Relaxed surfaces of BeTe (P63mc)

Miller indices refer to the conventional cell with roughly a = 4.0 Å, c = 6.5 Å. A slab's termination, or an adsorbate's site, needn't be the most stable one. Unless it was free, the lattice is the bulk crystal's, which may come from another functional.

A (11-20) slab (20 Be and 20 Te atoms), relaxed in r2SCAN+rVV10 with the first 16 atoms held:
40
Lattice="6.5602 0 0 0 6.8787 0 0 0 32.1313" pbc="T T F"
Be 0.002 1.146 13.087
Te 2.451 1.146 13.087
Be 3.282 5.732 13.087
Te 5.732 5.732 13.087
Be 3.282 2.293 15.073
Te 5.732 2.293 15.073
Be 0.002 4.586 15.073
Te 2.451 4.586 15.073
Be 0.002 1.146 17.058
Te 2.451 1.146 17.058
Be 3.282 5.732 17.058
Te 5.732 5.732 17.058
Be 3.282 2.293 19.044
Te 5.732 2.293 19.044
Be 0.002 4.586 19.044
Te 2.451 4.586 19.044
Te 5.76 2.222 6.997
Te 2.48 4.656 6.997
Be 3.52 2.633 7.598
Be 0.24 4.246 7.598
Te 2.452 1.132 9.111
Be 6.553 1.182 9.055
Be 3.273 5.697 9.055
Te 5.732 5.747 9.111
Be 3.284 2.293 11.111
Te 5.736 2.288 11.093
Be 0.004 4.586 11.111
Te 2.455 4.59 11.093
Be 0.004 1.147 21.021
Te 2.455 1.151 21.038
Be 3.284 5.732 21.021
Te 5.736 5.728 21.038
Te 5.732 2.308 23.02
Te 2.452 4.571 23.02
Be 3.273 2.257 23.077
Be 6.553 4.621 23.077
Be 0.24 0.806 24.533
Be 3.52 6.072 24.533
Te 2.48 1.217 25.134
Te 5.76 5.662 25.134

A (21-30) slab (24 Be and 24 Te atoms), relaxed in r2SCAN+rVV10 with the first 20 atoms held:
48
Lattice="6.5602 0 0 0 10.5073 0 0 0 28.9927" pbc="T T F"
Be 3.282 6.755 11.463
Te 5.732 6.755 11.463
Be 0.002 2.252 12.33
Te 2.451 2.252 12.33
Be 3.282 0 12.763
Te 5.732 0 12.763
Be 0.002 6.004 13.63
Te 2.451 6.004 13.63
Be 3.282 3.753 14.063
Te 5.732 3.753 14.063
Be 0.002 9.757 14.93
Te 2.451 9.757 14.93
Be 3.282 7.505 15.363
Te 5.732 7.505 15.363
Be 0.002 3.002 16.23
Te 2.451 3.002 16.23
Be 3.282 0.751 16.663
Te 5.732 0.751 16.663
Be 0.002 6.755 17.53
Te 2.451 6.755 17.53
Te 2.491 8.303 6.997
Te 5.762 5.911 7.454
Be 0.264 8 7.662
Be 3.521 6.428 7.97
Te 2.509 1.552 8.279
Be 3.213 9.794 8.803
Te 5.71 9.761 8.833
Be 0.292 1.334 8.918
Te 2.454 5.228 9.731
Be 6.556 5.284 9.67
Be 3.264 2.933 10.114
Te 5.729 3.019 10.155
Be 0.008 9.001 11.045
Te 2.455 9.012 11.019
Be 3.288 4.508 17.948
Te 5.736 4.498 17.974
Te 2.449 10.49 18.837
Be 6.544 0.069 18.879
Be 3.276 8.225 19.322
Te 5.734 8.282 19.262
Be 3.573 1.668 20.074
Te 2.43 3.748 20.16
Be 6.493 3.716 20.19
Te 5.789 1.45 20.713
Be 0.241 7.081 21.023
Be 3.544 5.51 21.331
Te 2.482 7.598 21.539
Te 5.772 5.207 21.995
